Relaxed structures: Fm-3m TiN(100) on Pm-3m NdHg(110)

9 cells of TiN(100) on 4 of NdHg(110), with [01-2] along [1-12]; the film is strained by +3.7% and −2.3% in the plane and −0.1% along its normal. The learned potential PET-MAD placed the film on the substrate, for up to three pairs of terminations. DFT then relaxed up to 6 Å on each side of the interface, with the rest of the substrate held and the rest of the film rigid, and the same atoms of each slab alone.

The interface (20 Hg, 54 N, 20 Nd and 54 Ti atoms), relaxed in r2SCAN+rVV10:
148
Lattice="7.6001 5.3741 0 -7.6001 5.3741 0 0 0 38.4" pbc="T T F"
Nd -3.804 5.356 6.931
Nd -0.004 5.356 6.931
Nd 3.796 5.356 6.931
Nd -0.004 10.73 6.931
Hg -1.904 2.67 7.176
Hg 1.896 2.67 7.176
Hg -1.904 8.044 7.176
Hg 1.896 8.044 7.176
Hg -5.691 5.372 9.627
Hg -1.891 5.372 9.627
Hg 1.909 5.372 9.627
Hg 5.709 5.372 9.627
Nd 0.001 2.682 9.911
Nd -3.799 8.056 9.911
Nd 0.001 8.056 9.911
Nd 3.801 8.056 9.911
Nd 0 0 12.636
Hg -1.9 2.687 12.636
Hg 1.9 2.687 12.636
Nd -3.8 5.374 12.636
Nd 0 5.374 12.636
Nd 3.8 5.374 12.636
Hg -1.9 8.061 12.636
Hg 1.9 8.061 12.636
Nd 3.796 2.701 15.29
Hg -5.731 5.411 15.302
Hg -1.896 5.405 15.257
Hg 1.889 5.374 15.259
Hg 5.724 5.369 15.302
Nd -3.805 2.702 15.373
Nd -0.028 2.675 15.37
Nd 0.019 8.102 15.369
Hg 1.974 2.725 17.86
Hg -1.98 8.067 17.858
Nd -0.008 5.393 17.973
Nd 3.919 5.544 18.049
Hg -1.825 2.774 18.055
Nd -3.934 5.246 18.051
Hg 1.808 8.015 18.054
Nd -0.003 0.028 18.196
N -0.014 5.394 20.527
N 0.787 1.194 20.594
N -4.204 4.809 20.566
N 4.177 5.978 20.565
N -0.815 9.593 20.595
Ti -3.814 2.707 20.724
N -1.704 3 20.732
Ti 0.413 3.256 20.717
N 2.525 3.589 20.652
Ti 4.684 3.845 20.737
Ti -4.713 6.941 20.737
N -2.554 7.199 20.651
Ti -0.442 7.532 20.717
N 1.676 7.788 20.731
Ti -1.363 0.975 20.778
Ti -6.265 4.438 20.779
Ti -2.087 5.064 20.754
Ti 2.061 5.723 20.753
N 0.408 3.302 22.743
N -0.437 7.486 22.743
N -1.294 0.914 22.777
Ti 0.817 1.205 22.766
N -3.814 2.707 22.752
Ti -1.704 3.011 22.814
Ti 2.517 3.61 22.784
N 4.634 3.902 22.751
N -6.335 4.5 22.778
Ti -4.217 4.811 22.759
N -2.119 5.098 22.756
Ti -0.014 5.394 22.754
N 2.092 5.691 22.756
Ti 4.189 5.978 22.759
N -4.663 6.886 22.751
Ti -2.546 7.178 22.784
Ti 1.676 7.777 22.814
Ti -0.845 9.583 22.767
Ti -1.281 0.91 24.86
N 0.83 1.216 24.892
Ti -3.814 2.707 24.866
N -1.701 3.005 24.907
Ti 0.412 3.303 24.861
N 2.519 3.6 24.895
Ti 4.63 3.9 24.858
Ti -6.348 4.504 24.86
N -4.235 4.799 24.892
Ti -2.125 5.099 24.855
N -0.014 5.394 24.89
Ti 2.097 5.689 24.855
N 4.207 5.99 24.892
Ti -4.658 6.888 24.858
N -2.547 7.188 24.895
Ti -0.44 7.485 24.861
N 1.672 7.784 24.907
N -0.858 9.572 24.892
N -1.279 0.915 26.97
Ti 0.829 1.215 26.997
N -3.813 2.706 26.97
Ti -1.704 3.006 26.997
N 0.41 3.303 26.97
Ti 2.518 3.603 26.997
N 4.632 3.9 26.97
N -6.346 4.497 26.97
Ti -4.237 4.798 26.997
N -2.124 5.095 26.97
Ti -0.015 5.395 26.997
N 2.098 5.692 26.97
Ti 4.207 5.992 26.997
N -4.657 6.886 26.97
Ti -2.548 7.186 26.997
N -0.435 7.483 26.97
Ti 1.674 7.783 26.997
Ti -0.86 9.575 26.997
Ti -1.281 0.914 29.074
N 0.832 1.212 29.093
Ti -3.814 2.706 29.074
N -1.702 3.004 29.093
Ti 0.408 3.303 29.074
N 2.521 3.601 29.093
Ti 4.63 3.9 29.074
Ti -6.348 4.497 29.074
N -4.235 4.795 29.093
Ti -2.125 5.094 29.074
N -0.013 5.392 29.093
Ti 2.097 5.691 29.074
N 4.21 5.989 29.093
Ti -4.659 6.886 29.074
N -2.546 7.183 29.093
Ti -0.437 7.483 29.074
N 1.676 7.781 29.093
N -0.857 9.572 29.093
Ti 0.832 1.212 31.066
Ti -1.702 3.004 31.066
Ti 2.521 3.601 31.066
Ti -4.235 4.795 31.066
Ti -0.013 5.392 31.066
Ti 4.21 5.989 31.066
Ti -2.546 7.184 31.066
Ti 1.676 7.781 31.066
Ti -0.857 9.572 31.066
N -1.278 0.915 31.237
N -3.812 2.707 31.237
N 0.41 3.304 31.237
N 4.633 3.901 31.237
N -6.345 4.498 31.237
N -2.123 5.095 31.237
N 2.099 5.692 31.237
N -4.656 6.886 31.237
N -0.434 7.484 31.237

The strained slab of Fm-3m TiN(100) alone (54 N and 54 Ti atoms), relaxed in r2SCAN+rVV10:
108
Lattice="7.6001 5.3741 0 -7.6001 5.3741 0 0 0 24" pbc="T T F"
N 0.828 1.218 6.69
N -1.706 3.01 6.69
N 2.517 3.607 6.69
N -4.239 4.801 6.69
N -0.016 5.398 6.69
N 4.206 5.995 6.69
N -2.55 7.189 6.69
N 1.672 7.787 6.69
N -0.861 9.578 6.69
Ti -1.284 0.92 6.857
Ti -3.817 2.711 6.857
Ti 0.406 3.308 6.857
Ti 4.628 3.905 6.857
Ti -6.35 4.503 6.857
Ti -2.128 5.1 6.857
Ti 2.095 5.697 6.857
Ti -4.661 6.891 6.857
Ti -0.439 7.488 6.857
N -1.283 0.919 8.827
N -3.817 2.711 8.827
N 0.406 3.308 8.827
N 4.628 3.905 8.827
N -6.35 4.502 8.827
N -2.127 5.099 8.827
N 2.095 5.697 8.827
N -4.661 6.891 8.827
N -0.439 7.488 8.827
Ti 0.828 1.219 8.869
Ti -1.705 3.01 8.869
Ti 2.517 3.607 8.869
Ti -4.239 4.801 8.869
Ti -0.016 5.398 8.869
Ti 4.206 5.995 8.869
Ti -2.55 7.189 8.869
Ti 1.672 7.787 8.869
Ti -0.861 9.578 8.869
Ti -1.283 0.92 10.923
Ti -3.816 2.711 10.923
Ti 0.406 3.308 10.923
Ti 4.629 3.905 10.922
Ti -6.35 4.502 10.923
Ti -2.127 5.099 10.922
Ti 2.095 5.697 10.922
Ti -4.66 6.891 10.923
Ti -0.438 7.488 10.922
N 0.829 1.218 10.974
N -1.705 3.009 10.974
N 2.518 3.606 10.974
N -4.238 4.801 10.974
N -0.016 5.398 10.974
N 4.206 5.995 10.974
N -2.549 7.189 10.974
N 1.673 7.786 10.974
N -0.861 9.578 10.974
N -1.282 0.919 13.041
N -3.815 2.711 13.041
N 0.407 3.308 13.041
N 4.63 3.905 13.041
N -6.348 4.502 13.041
N -2.126 5.099 13.041
N 2.096 5.696 13.041
N -4.659 6.89 13.041
N -0.437 7.487 13.041
Ti 0.827 1.22 13.067
Ti -1.706 3.011 13.067
Ti 2.516 3.608 13.067
Ti -4.239 4.802 13.067
Ti -0.017 5.399 13.067
Ti 4.205 5.997 13.067
Ti -2.55 7.191 13.067
Ti 1.672 7.788 13.067
Ti -0.862 9.579 13.067
Ti -1.283 0.919 15.145
Ti -3.817 2.71 15.145
Ti 0.406 3.307 15.145
Ti 4.628 3.905 15.145
Ti -6.35 4.502 15.145
Ti -2.128 5.099 15.145
Ti 2.095 5.696 15.145
Ti -4.661 6.89 15.145
Ti -0.439 7.487 15.145
N 0.83 1.217 15.163
N -1.704 3.008 15.163
N 2.518 3.605 15.163
N -4.237 4.8 15.163
N -0.015 5.397 15.163
N 4.207 5.994 15.163
N -2.548 7.188 15.163
N 1.674 7.785 15.163
N -0.859 9.576 15.163
Ti 0.83 1.217 17.137
Ti -1.704 3.008 17.137
Ti 2.519 3.605 17.137
Ti -4.237 4.8 17.137
Ti -0.015 5.397 17.137
Ti 4.208 5.994 17.137
Ti -2.548 7.188 17.137
Ti 1.674 7.785 17.137
Ti -0.859 9.577 17.137
N -1.281 0.92 17.308
N -3.814 2.711 17.308
N 0.408 3.308 17.308
N 4.631 3.905 17.308
N -6.347 4.502 17.308
N -2.125 5.099 17.308
N 2.097 5.697 17.308
N -4.658 6.891 17.308
N -0.436 7.488 17.308
